Relaxed structures from a DFT study of Re on W's site in free-standing monolayer 2H-WTe2

They can include metastable forms and reference structures, such as a clean host or a free molecule. Learned potentials proposed many of the starting structures, and made any amorphous part.

A slab (ReTe72W35, charge -2, net moment 3 μB), relaxed in r2SCAN+rVV10:
108
Lattice="21.2283 0 0 -10.6142 18.3843 0 0 0 20" pbc="T T F"
Te -1.768 5.186 8.094
Te 7.014 14.279 8.12
Te -8.766 17.35 8.106
Te 5.263 17.317 8.114
Te 7.085 2.05 8.194
Te 10.623 2.045 8.209
Te 14.178 2.024 8.21
Te 3.54 2.05 8.195
Te 1.754 5.111 8.199
Te 5.299 5.109 8.223
Te 8.852 5.113 8.205
Te 12.401 5.104 8.206
Te 15.944 5.105 8.215
Te -3.543 8.18 8.209
Te 0.002 8.179 8.229
Te 3.531 8.174 8.195
Te 7.076 8.178 8.198
Te 10.616 8.184 8.215
Te 14.153 8.176 8.198
Te -5.305 11.244 8.213
Te -1.771 11.242 8.194
Te 1.755 11.239 8.185
Te 5.293 11.228 8.213
Te 12.38 11.248 8.193
Te 8.833 11.264 8.216
Te -7.055 14.295 8.191
Te -3.527 14.3 8.193
Te -0.008 14.296 8.201
Te 3.528 14.295 8.229
Te -5.294 17.37 8.238
Te -1.761 17.361 8.196
Te 1.767 17.365 8.206
Te -0.03 2.028 8.291
Te 17.752 2.016 8.267
Te 10.622 14.352 8.258
Te 8.914 17.384 8.361
W 3.5 0.001 10.001
W 7.116 0.022 10
W 5.319 3.046 10
W 1.802 3.088 10.001
W 8.844 3.069 10
W 12.4 3.057 10
W 15.931 3.062 10
W -1.764 3.308 10
W -3.478 6.128 10
W -0.052 6.107 10
W 3.512 6.147 10
W 7.086 6.142 10
W 10.626 6.128 10
W 14.162 6.142 10
W -1.782 9.219 10
W 1.786 9.221 10
W 5.3 9.175 10
W 8.832 9.207 10
W 12.396 9.21 10
W 15.912 9.196 10
W 3.506 12.232 10
W -3.523 12.27 10
W -0.003 12.251 10
W 7.041 12.302 10
W 10.63 12.255 10
W 14.142 12.265 10
W 8.693 15.193 9.999
W -5.29 15.287 10
W -1.771 15.322 10
W 1.742 15.325 10
W 5.327 15.334 9.999
W -8.741 15.413 10
Re -10.319 18.336 10.001
W 3.568 18.338 10
W 6.894 18.286 9.999
W -0.005 18.381 10
Te 8.914 17.383 11.639
Te -0.03 2.029 11.71
Te 17.752 2.015 11.732
Te 10.622 14.353 11.741
Te 7.085 2.05 11.807
Te 10.623 2.045 11.791
Te 14.178 2.024 11.789
Te 3.54 2.051 11.806
Te 1.754 5.112 11.801
Te 5.299 5.109 11.777
Te 8.853 5.113 11.795
Te 12.401 5.104 11.793
Te 15.944 5.105 11.785
Te -3.543 8.18 11.79
Te 0.002 8.179 11.771
Te 3.531 8.174 11.804
Te 7.076 8.178 11.801
Te 10.616 8.184 11.785
Te 14.153 8.176 11.802
Te -5.305 11.244 11.787
Te -1.77 11.242 11.805
Te 1.755 11.239 11.815
Te 5.293 11.228 11.786
Te 12.38 11.248 11.806
Te 8.833 11.264 11.784
Te -7.055 14.295 11.809
Te -3.527 14.3 11.807
Te -0.008 14.296 11.798
Te 3.529 14.295 11.771
Te -5.294 17.37 11.763
Te -1.761 17.361 11.805
Te 1.767 17.365 11.793
Te -1.769 5.186 11.906
Te 7.014 14.279 11.878
Te -8.766 17.35 11.895
Te 5.263 17.317 11.885

A slab (ReTe72W35, charge +1), relaxed in HSE06:
108
Lattice="21.1208 0 0 -10.5604 18.2912 0 0 0 20" pbc="T T F"
Te -0.002 2.014 8.227
Te 3.523 2.034 8.196
Te 7.04 2.033 8.204
Te 10.559 2.033 8.203
Te 14.078 2.033 8.199
Te 17.595 2.034 8.199
Te -1.76 5.08 8.197
Te 1.758 5.08 8.201
Te 5.28 5.081 8.205
Te 8.799 5.08 8.199
Te 12.318 5.081 8.203
Te 15.838 5.081 8.205
Te -3.523 8.127 8.205
Te -0.001 8.129 8.206
Te 3.52 8.127 8.201
Te 7.041 8.128 8.202
Te 10.559 8.128 8.204
Te 14.078 8.128 8.197
Te -5.283 11.177 8.206
Te -1.761 11.177 8.199
Te 1.76 11.177 8.204
Te 5.281 11.177 8.207
Te 8.8 11.175 8.2
Te 12.319 11.176 8.204
Te -7.041 14.227 8.198
Te -3.521 14.226 8.205
Te -0.001 14.227 8.205
Te 3.519 14.226 8.201
Te 7.039 14.227 8.203
Te 10.559 14.221 8.2
Te -8.818 17.283 8.226
Te -5.282 17.274 8.202
Te -1.762 17.277 8.201
Te 1.76 17.277 8.206
Te 5.281 17.274 8.204
Te 8.817 17.285 8.221
W 3.515 0.006 10
W 7.036 0 10
W 10.556 0.002 10
W 14.085 0.006 10
W 17.609 0.003 10
W 1.763 3.043 10
W 5.275 3.045 10
W 12.322 3.047 10
W 15.838 3.044 10
W 19.355 3.047 10
W 8.799 3.051 10
W -3.516 6.089 10
W -0.004 6.089 10
W 3.516 6.093 10
W 7.042 6.095 10
W 10.556 6.094 10
W 14.078 6.101 10
W -1.763 9.148 10
W 1.763 9.143 10
W 5.28 9.14 10
W 8.799 9.148 10
W 12.323 9.143 10
W 15.832 9.14 10
W -7.047 12.202 10
W -3.519 12.192 10
W -0.004 12.191 10
W 3.52 12.198 10
W 7.048 12.196 10
W 10.556 12.193 10
W -5.289 15.243 10
W -1.762 15.247 10
W 1.764 15.242 10
W 5.28 15.242 10
W 8.805 15.248 10
W 12.317 15.241 10
Re 10.557 18.289 10
Te -0.002 2.014 11.773
Te 3.523 2.034 11.804
Te 7.04 2.033 11.797
Te 10.559 2.034 11.797
Te 14.078 2.033 11.801
Te 17.595 2.035 11.801
Te -1.76 5.08 11.803
Te 1.758 5.08 11.799
Te 5.28 5.081 11.796
Te 8.799 5.08 11.801
Te 12.319 5.081 11.796
Te 15.838 5.081 11.795
Te -3.523 8.127 11.794
Te -0.001 8.128 11.794
Te 3.52 8.127 11.799
Te 7.041 8.128 11.798
Te 10.56 8.128 11.796
Te 14.078 8.128 11.802
Te -5.284 11.177 11.793
Te -1.762 11.177 11.801
Te 1.76 11.177 11.796
Te 5.281 11.177 11.794
Te 8.8 11.175 11.801
Te 12.319 11.176 11.796
Te -7.041 14.227 11.802
Te -3.522 14.226 11.795
Te -0.001 14.227 11.795
Te 3.519 14.226 11.8
Te 7.04 14.227 11.798
Te 10.559 14.22 11.801
Te -8.818 17.283 11.774
Te -5.283 17.274 11.798
Te -1.762 17.277 11.799
Te 1.76 17.277 11.795
Te 5.281 17.274 11.797
Te 8.817 17.285 11.779

A slab (ReTe72W35, net moment 1 μB), relaxed in HSE06:
108
Lattice="21.1208 0 0 -10.5604 18.2912 0 0 0 20" pbc="T T F"
Te 8.741 17.241 8.139
Te 7.056 2.034 8.224
Te 10.568 2.035 8.216
Te 14.079 2.031 8.193
Te 17.603 2.016 8.207
Te 3.56 2.055 8.17
Te -1.749 5.065 8.188
Te 1.768 5.096 8.184
Te 5.288 5.095 8.224
Te 8.808 5.086 8.198
Te 12.326 5.084 8.215
Te 15.85 5.074 8.226
Te -3.521 8.124 8.215
Te -0.003 8.12 8.23
Te 3.521 8.133 8.198
Te 7.044 8.135 8.213
Te 10.564 8.133 8.216
Te 14.082 8.131 8.198
Te -5.286 11.181 8.217
Te -1.766 11.176 8.198
Te 1.75 11.175 8.212
Te 5.269 11.173 8.212
Te 8.797 11.178 8.192
Te 12.318 11.189 8.223
Te -7.049 14.244 8.189
Te -3.53 14.231 8.229
Te -0.008 14.222 8.215
Te 3.503 14.219 8.193
Te 7.021 14.211 8.215
Te 10.546 14.237 8.209
Te -5.263 17.276 8.187
Te -1.757 17.277 8.199
Te 1.75 17.27 8.211
Te 5.258 17.268 8.219
Te 0.041 1.978 8.305
Te -8.825 17.338 8.3
W 14.061 0.016 10.003
W 3.622 0.076 10.004
W 5.279 3.048 10.006
W 12.34 3.045 10.006
W 15.833 3.018 10.003
W 1.878 3.102 10.004
W 8.816 3.069 10.007
W 19.339 3.061 10.002
W -3.487 6.084 10.005
W 0 6.058 10.005
W 3.503 6.118 10.006
W 7.066 6.103 10.007
W 10.555 6.094 10.007
W 14.082 6.112 10.006
W 1.777 9.143 10.006
W 5.27 9.14 10.005
W 12.334 9.142 10.006
W 15.828 9.138 10.007
W -1.771 9.159 10.007
W 8.802 9.165 10.005
W -7.039 12.229 10.005
W -3.514 12.182 10.008
W -0.018 12.184 10.007
W 3.508 12.204 10.004
W 7.044 12.174 10.002
W 10.531 12.2 10.003
W 1.762 15.232 10.005
W 5.248 15.223 10.001
W 12.321 15.223 10.002
W -5.312 15.261 10.006
W -1.757 15.26 10.007
W 8.772 15.277 10
Re 10.363 18.173 10
W -3.51 18.271 10.007
W -0.009 18.286 10.007
W 7.061 18.256 10
Te 0.039 1.976 11.698
Te -8.827 17.338 11.703
Te 7.055 2.034 11.79
Te 10.569 2.035 11.797
Te 14.081 2.03 11.816
Te 17.604 2.014 11.797
Te 3.558 2.054 11.839
Te -1.749 5.062 11.821
Te 1.768 5.094 11.825
Te 5.287 5.095 11.788
Te 8.808 5.087 11.816
Te 12.326 5.083 11.798
Te 15.85 5.071 11.784
Te -3.522 8.123 11.798
Te -0.002 8.118 11.783
Te 3.522 8.133 11.814
Te 7.045 8.137 11.798
Te 10.563 8.135 11.796
Te 14.081 8.131 11.815
Te -5.287 11.182 11.797
Te -1.765 11.176 11.817
Te 1.752 11.175 11.8
Te 5.27 11.175 11.796
Te 8.796 11.18 11.814
Te 12.316 11.191 11.786
Te -7.052 14.246 11.82
Te -3.531 14.232 11.785
Te -0.007 14.223 11.799
Te 3.506 14.22 11.814
Te 7.022 14.213 11.787
Te 10.544 14.238 11.794
Te -5.265 17.276 11.824
Te -1.757 17.277 11.815
Te 1.753 17.27 11.799
Te 5.261 17.268 11.784
Te 8.741 17.241 11.861

A slab (ReTe72W35, net moment 1 μB), relaxed in HSE06:
108
Lattice="21.1208 0 0 -10.5604 18.2912 0 0 0 20" pbc="T T F"
Te -8.743 17.241 8.14
Te 3.516 2.016 8.206
Te 7.039 2.03 8.189
Te 10.551 2.034 8.208
Te 14.064 2.033 8.215
Te 17.561 2.055 8.166
Te -1.769 5.095 8.179
Te 1.749 5.064 8.184
Te 5.27 5.073 8.22
Te 8.794 5.083 8.208
Te 12.312 5.086 8.19
Te 15.832 5.095 8.218
Te -3.523 8.133 8.192
Te 0.001 8.119 8.223
Te 3.52 8.123 8.208
Te 7.038 8.13 8.192
Te 10.556 8.134 8.209
Te 14.075 8.136 8.206
Te -5.272 11.175 8.207
Te -1.754 11.175 8.205
Te 1.764 11.175 8.19
Te 5.286 11.18 8.208
Te 8.803 11.19 8.217
Te 12.323 11.179 8.189
Te -7.025 14.213 8.214
Te -3.508 14.219 8.189
Te 0.005 14.222 8.206
Te 3.529 14.231 8.219
Te 7.049 14.245 8.184
Te 10.573 14.237 8.206
Te -5.262 17.268 8.216
Te -1.754 17.27 8.205
Te 1.755 17.276 8.191
Te 5.262 17.276 8.179
Te -0.041 1.979 8.301
Te 8.827 17.339 8.299
W 7.056 0.014 10
W 17.496 0.075 9.999
W 5.286 3.02 10
W 8.781 3.044 9.999
W 15.839 3.048 9.999
W 1.778 3.062 10.001
W 12.304 3.068 9.999
W 19.243 3.102 10
W -3.504 6.117 9.999
W -0.001 6.06 10
W 3.488 6.085 10
W 7.038 6.111 10
W 10.564 6.094 9.999
W 14.054 6.104 9.999
W -5.272 9.141 9.999
W -1.778 9.144 9.999
W 5.291 9.138 9.999
W 8.786 9.142 9.999
W 1.77 9.158 9.999
W 12.317 9.164 9.999
W -3.511 12.203 9.999
W 0.015 12.184 9.998
W 3.513 12.181 9.998
W 7.037 12.228 9.999
W 10.587 12.201 9.999
W 14.076 12.174 9.999
W -5.251 15.225 10
W -1.764 15.232 9.999
W 8.799 15.222 9.999
W -8.778 15.277 10
W 1.755 15.259 9.998
W 5.309 15.261 9.998
Re -10.363 18.176 10
W -7.061 18.255 10
W 0.006 18.285 9.999
W 3.509 18.27 9.998
Te -0.042 1.978 11.699
Te 8.826 17.339 11.7
Te 3.516 2.016 11.795
Te 7.04 2.03 11.81
Te 10.552 2.034 11.79
Te 14.064 2.033 11.782
Te 17.56 2.055 11.832
Te -1.769 5.095 11.82
Te 1.748 5.065 11.816
Te 5.271 5.073 11.781
Te 8.795 5.083 11.791
Te 12.312 5.086 11.808
Te 15.832 5.094 11.78
Te -3.523 8.133 11.807
Te 0.001 8.12 11.776
Te 3.52 8.124 11.791
Te 7.038 8.131 11.807
Te 10.556 8.134 11.789
Te 14.075 8.136 11.792
Te -5.272 11.175 11.792
Te -1.753 11.176 11.793
Te 1.764 11.176 11.808
Te 5.285 11.181 11.789
Te 8.802 11.19 11.781
Te 12.322 11.179 11.81
Te -7.025 14.213 11.785
Te -3.507 14.219 11.809
Te 0.006 14.222 11.791
Te 3.529 14.231 11.777
Te 7.048 14.245 11.813
Te 10.572 14.237 11.793
Te -5.261 17.268 11.784
Te -1.753 17.269 11.793
Te 1.755 17.276 11.806
Te 5.262 17.275 11.818
Te -8.743 17.241 11.86

A slab (ReTe72W35, charge -1), relaxed in HSE06:
108
Lattice="21.1208 0 0 -10.5604 18.2912 0 0 0 20" pbc="T T F"
Te 8.716 17.226 8.078
Te 7.078 2.035 8.229
Te 10.585 2.037 8.211
Te 14.094 2.03 8.185
Te 17.622 1.999 8.209
Te 3.601 2.079 8.153
Te -1.732 5.047 8.182
Te 1.783 5.105 8.162
Te 5.301 5.112 8.227
Te 8.823 5.094 8.188
Te 12.341 5.087 8.215
Te 15.868 5.067 8.227
Te -3.511 8.123 8.212
Te 0.007 8.115 8.233
Te 3.532 8.142 8.189
Te 7.057 8.149 8.213
Te 10.576 8.143 8.213
Te 14.094 8.137 8.192
Te -5.282 11.189 8.21
Te -1.76 11.178 8.188
Te 1.756 11.179 8.208
Te 5.273 11.18 8.206
Te 8.805 11.19 8.185
Te 12.322 11.209 8.23
Te -3.53 14.241 8.235
Te -0.002 14.223 8.207
Te 3.506 14.218 8.184
Te 7.025 14.214 8.228
Te -7.055 14.268 8.182
Te 10.543 14.261 8.207
Te -5.249 17.283 8.162
Te -1.745 17.279 8.189
Te 1.758 17.268 8.209
Te 5.261 17.267 8.224
Te 0.093 1.95 8.352
Te -8.827 17.396 8.355
W 14.062 0.021 10
W 3.703 0.124 10
W 12.358 3.043 10
W 15.843 3.007 10
W -1.767 3.056 10
W 1.959 3.145 9.999
W 5.298 3.06 10
W 8.844 3.082 10
W 0.016 6.043 9.999
W -3.465 6.082 10
W 3.497 6.136 10
W 7.091 6.116 10
W 10.565 6.101 10.001
W 14.099 6.12 10
W 1.791 9.148 10
W 12.348 9.147 10.001
W 15.835 9.144 10
W -1.765 9.166 10
W 5.274 9.151 10
W 8.817 9.181 10.001
W -3.507 12.178 10
W -0.016 12.187 10
W 3.513 12.21 10
W 7.048 12.164 10
W 10.523 12.22 10.001
W -7.023 12.25 10.001
W 1.768 15.226 10
W 5.237 15.22 10
W 12.322 15.229 10
W -5.321 15.285 10
W -1.74 15.268 10
W 8.769 15.314 10
Re 10.243 18.112 10
W 7.083 18.223 10
W -3.5 18.25 10
W 0 18.285 10
Te 0.093 1.951 11.647
Te -8.828 17.397 11.645
Te 7.078 2.035 11.771
Te 10.585 2.037 11.79
Te 14.094 2.03 11.816
Te 17.622 1.999 11.79
Te 3.601 2.08 11.847
Te -1.731 5.047 11.818
Te 1.783 5.105 11.837
Te 5.301 5.112 11.772
Te 8.823 5.094 11.813
Te 12.341 5.087 11.786
Te 15.869 5.067 11.773
Te -3.511 8.123 11.789
Te 0.007 8.114 11.767
Te 3.531 8.141 11.81
Te 7.057 8.149 11.788
Te 10.576 8.143 11.788
Te 14.094 8.137 11.81
Te -5.281 11.189 11.791
Te -1.76 11.178 11.812
Te 1.756 11.178 11.791
Te 5.273 11.18 11.794
Te 8.805 11.19 11.816
Te 12.322 11.209 11.771
Te -3.53 14.241 11.765
Te -0.002 14.222 11.794
Te 3.506 14.218 11.816
Te 7.025 14.214 11.773
Te -7.055 14.268 11.819
Te 10.543 14.261 11.794
Te -5.249 17.283 11.838
Te -1.745 17.279 11.811
Te 1.758 17.268 11.792
Te 5.261 17.267 11.777
Te 8.716 17.227 11.922

A slab (ReTe72W35, charge +1), relaxed in rev-vdW-DF2:
108
Lattice="21.2486 0 0 -10.6243 18.4018 0 0 0 20" pbc="T T F"
Te 0 2.029 8.209
Te 3.546 2.048 8.178
Te 7.084 2.046 8.182
Te 10.624 2.046 8.181
Te 14.164 2.046 8.181
Te 17.703 2.048 8.177
Te -1.77 5.113 8.18
Te 1.769 5.113 8.18
Te 5.314 5.112 8.185
Te 8.854 5.111 8.181
Te 12.394 5.112 8.181
Te 15.934 5.112 8.183
Te -3.543 8.177 8.184
Te 0 8.178 8.185
Te 3.543 8.177 8.184
Te 7.085 8.177 8.18
Te 10.624 8.177 8.183
Te 14.164 8.178 8.179
Te -5.315 11.245 8.185
Te -1.771 11.245 8.182
Te 1.772 11.245 8.181
Te 5.315 11.245 8.185
Te 8.854 11.243 8.182
Te 12.394 11.243 8.182
Te -7.082 14.314 8.18
Te -3.542 14.313 8.182
Te 0 14.313 8.183
Te 3.542 14.312 8.182
Te 7.083 14.313 8.179
Te 10.625 14.307 8.179
Te -8.868 17.388 8.205
Te -5.313 17.379 8.182
Te -1.772 17.382 8.183
Te 1.772 17.381 8.183
Te 5.313 17.378 8.181
Te 8.868 17.388 8.205
W 3.539 0.007 10
W 7.078 0.004 9.999
W 10.624 0.003 9.998
W 14.171 0.003 9.998
W 17.709 0.007 9.999
W 1.778 3.067 10.001
W 5.311 3.065 10
W 8.853 3.067 9.999
W 12.395 3.067 9.998
W 15.937 3.065 9.999
W 19.471 3.066 10
W -3.539 6.128 9.999
W 0 6.128 10
W 3.538 6.128 10
W 7.085 6.135 9.999
W 10.624 6.132 9.999
W 14.163 6.135 9.999
W -1.773 9.2 9.999
W 1.773 9.201 9.999
W 5.317 9.197 9.999
W 8.852 9.2 9.999
W 12.396 9.2 9.999
W 15.932 9.197 9.999
W -3.542 12.269 9.999
W 0 12.267 9.999
W 3.542 12.269 9.999
W 7.09 12.273 9.999
W 10.624 12.267 9.999
W 14.159 12.273 9.999
W -5.316 15.336 9.999
W -1.773 15.336 9.998
W 1.773 15.336 9.998
W 5.317 15.336 9.998
W 8.858 15.333 9.999
W 12.391 15.333 10
Re -10.624 18.4 10
Te 0 2.029 11.792
Te 3.546 2.048 11.823
Te 7.085 2.046 11.817
Te 10.624 2.046 11.816
Te 14.164 2.046 11.816
Te 17.702 2.048 11.821
Te -1.77 5.113 11.82
Te 1.769 5.113 11.821
Te 5.314 5.112 11.815
Te 8.854 5.111 11.816
Te 12.394 5.111 11.816
Te 15.934 5.112 11.814
Te -3.543 8.177 11.815
Te 0 8.179 11.814
Te 3.543 8.178 11.815
Te 7.085 8.177 11.819
Te 10.624 8.177 11.815
Te 14.164 8.177 11.818
Te -5.315 11.245 11.813
Te -1.771 11.246 11.816
Te 1.772 11.246 11.816
Te 5.315 11.245 11.813
Te 8.854 11.243 11.817
Te 12.394 11.243 11.817
Te -7.082 14.313 11.819
Te -3.541 14.313 11.815
Te 0 14.313 11.814
Te 3.542 14.313 11.815
Te 7.082 14.314 11.818
Te 10.624 14.306 11.82
Te -8.868 17.388 11.795
Te -5.312 17.378 11.817
Te -1.771 17.381 11.814
Te 1.772 17.381 11.813
Te 5.313 17.378 11.816
Te 8.868 17.388 11.794

A slab (ReTe72W35, net moment 1 μB), relaxed in rev-vdW-DF2:
108
Lattice="21.2486 0 0 -10.6243 18.4018 0 0 0 20" pbc="T T F"
Te 3.57 2.062 8.149
Te 8.81 17.355 8.131
Te 7.092 2.044 8.197
Te 10.629 2.045 8.188
Te 14.164 2.042 8.175
Te 17.706 2.03 8.182
Te -1.762 5.097 8.169
Te 1.774 5.128 8.155
Te 5.317 5.12 8.197
Te 8.858 5.114 8.174
Te 12.397 5.112 8.189
Te 15.942 5.104 8.197
Te -3.543 8.172 8.188
Te -0.002 8.171 8.201
Te 3.544 8.18 8.179
Te 7.085 8.183 8.188
Te 10.626 8.18 8.189
Te 14.166 8.179 8.175
Te -5.319 11.247 8.188
Te -1.775 11.243 8.174
Te 1.765 11.244 8.188
Te 5.304 11.244 8.186
Te 8.85 11.246 8.175
Te 12.391 11.254 8.197
Te -7.091 14.327 8.169
Te -3.549 14.314 8.201
Te -0.004 14.309 8.187
Te 3.531 14.307 8.176
Te 7.072 14.303 8.198
Te 10.612 14.319 8.181
Te -5.297 17.374 8.154
Te -1.769 17.381 8.179
Te 1.765 17.374 8.186
Te 5.298 17.374 8.197
Te 0.036 2.004 8.272
Te -8.871 17.431 8.272
W 14.151 0.01 10.001
W 3.646 0.061 9.998
W 15.933 3.042 10
W 1.876 3.127 9.998
W 5.305 3.063 9.999
W 8.866 3.082 10
W 12.407 3.063 10
W 19.451 3.076 9.999
W -3.517 6.122 10
W 0.005 6.102 9.999
W 3.52 6.142 9.999
W 7.102 6.137 10
W 10.618 6.13 10
W 14.167 6.145 10
W -1.781 9.211 10
W 1.783 9.2 10
W 5.307 9.2 10.001
W 8.856 9.213 10
W 12.405 9.196 10
W 15.925 9.195 9.999
W 7.084 12.25 10.001
W -7.081 12.295 9.999
W -3.538 12.254 9.999
W -0.014 12.26 10
W 3.535 12.274 10.001
W 10.601 12.278 10
W -1.766 15.346 9.999
W 1.773 15.326 10.001
W 5.289 15.322 10.002
W 12.39 15.307 9.999
W -5.338 15.355 9.998
W 8.843 15.367 10
Re 10.457 18.306 9.999
W -3.546 18.378 9.999
W -0.003 18.398 10
W 7.105 18.376 10.001
Te 0.036 2.004 11.725
Te -8.871 17.431 11.725
Te 7.091 2.044 11.801
Te 10.629 2.045 11.812
Te 14.164 2.042 11.826
Te 17.707 2.031 11.819
Te 3.57 2.061 11.848
Te -1.762 5.097 11.829
Te 1.774 5.127 11.843
Te 5.316 5.12 11.802
Te 8.858 5.114 11.826
Te 12.398 5.112 11.811
Te 15.943 5.104 11.803
Te -3.543 8.173 11.81
Te -0.002 8.171 11.798
Te 3.543 8.179 11.821
Te 7.086 8.182 11.812
Te 10.626 8.18 11.811
Te 14.166 8.179 11.825
Te -5.319 11.247 11.811
Te -1.775 11.243 11.826
Te 1.764 11.243 11.813
Te 5.304 11.243 11.816
Te 8.851 11.245 11.826
Te 12.391 11.254 11.802
Te -7.091 14.328 11.829
Te -3.55 14.315 11.798
Te -0.005 14.309 11.813
Te 3.531 14.307 11.827
Te 7.073 14.304 11.804
Te 10.613 14.32 11.818
Te -5.298 17.374 11.843
Te -1.77 17.381 11.82
Te 1.765 17.374 11.815
Te 5.299 17.375 11.805
Te 8.812 17.356 11.869

A slab (ReTe72W35, charge -1), relaxed in rev-vdW-DF2:
108
Lattice="21.2486 0 0 -10.6243 18.4018 0 0 0 20" pbc="T T F"
Te 8.779 17.337 8.039
Te 3.597 2.077 8.132
Te 1.776 5.128 8.135
Te -5.296 17.377 8.135
Te 7.101 2.042 8.209
Te 10.636 2.042 8.193
Te 14.169 2.037 8.167
Te 17.718 2.01 8.182
Te -1.754 5.077 8.165
Te 5.318 5.129 8.209
Te 8.862 5.116 8.168
Te 12.403 5.112 8.195
Te 15.953 5.092 8.208
Te -3.543 8.168 8.191
Te -0.003 8.16 8.214
Te 3.543 8.179 8.177
Te 7.086 8.19 8.194
Te 10.628 8.185 8.195
Te 14.169 8.181 8.174
Te -1.778 11.242 8.171
Te 1.76 11.242 8.19
Te 5.297 11.245 8.185
Te -5.322 11.251 8.191
Te 8.848 11.252 8.168
Te 12.386 11.27 8.209
Te -7.105 14.345 8.165
Te -3.559 14.32 8.214
Te -0.008 14.306 8.19
Te 3.524 14.303 8.165
Te 7.072 14.304 8.216
Te 10.6 14.339 8.182
Te -1.77 17.381 8.177
Te 1.763 17.367 8.185
Te 5.3 17.374 8.215
Te 0.072 1.967 8.325
Te -8.885 17.481 8.326
W 14.135 0.016 10
W 3.713 0.104 9.999
W 15.933 3.017 10
W 5.305 3.064 9.999
W 8.879 3.093 10
W 12.42 3.057 10
W 19.451 3.07 10
W 1.946 3.164 9.999
W -3.5 6.116 10
W 0.011 6.075 10
W 3.498 6.149 10
W 7.118 6.143 10
W 10.615 6.129 10
W 14.172 6.15 10
W -1.786 9.215 10
W 1.789 9.199 10
W 5.299 9.206 10.001
W 8.858 9.227 10.001
W 12.411 9.198 10.001
W 15.923 9.194 10.001
W -3.538 12.247 10
W 7.081 12.233 10.001
W -7.077 12.313 10.001
W -0.022 12.256 10.001
W 3.53 12.28 10.001
W 10.579 12.291 10.001
W 1.775 15.318 10.001
W 5.266 15.309 10.001
W 12.384 15.31 10
W -5.358 15.375 10
W -1.763 15.352 10
W 8.835 15.432 10
Re 10.31 18.221 10
W 7.157 18.336 10
W -3.55 18.357 10
W -0.003 18.389 10
Te 0.072 1.967 11.674
Te -8.885 17.481 11.673
Te 7.1 2.042 11.791
Te 10.636 2.042 11.807
Te 14.169 2.037 11.833
Te 17.718 2.01 11.818
Te -1.754 5.076 11.834
Te 5.318 5.129 11.791
Te 8.861 5.116 11.832
Te 12.403 5.112 11.806
Te 15.953 5.092 11.792
Te -3.542 8.167 11.809
Te -0.003 8.159 11.787
Te 3.543 8.179 11.823
Te 7.086 8.19 11.807
Te 10.628 8.185 11.807
Te 14.169 8.18 11.828
Te -1.778 11.241 11.83
Te 1.76 11.242 11.811
Te 5.297 11.245 11.816
Te -5.322 11.25 11.81
Te 8.848 11.252 11.834
Te 12.386 11.27 11.792
Te -7.105 14.345 11.835
Te -3.559 14.32 11.786
Te -0.009 14.306 11.811
Te 3.524 14.303 11.836
Te 7.073 14.304 11.785
Te 10.6 14.34 11.819
Te -1.77 17.381 11.823
Te 1.763 17.367 11.815
Te 5.3 17.375 11.786
Te 3.597 2.077 11.867
Te 1.776 5.127 11.864
Te -5.296 17.377 11.865
Te 8.779 17.337 11.961
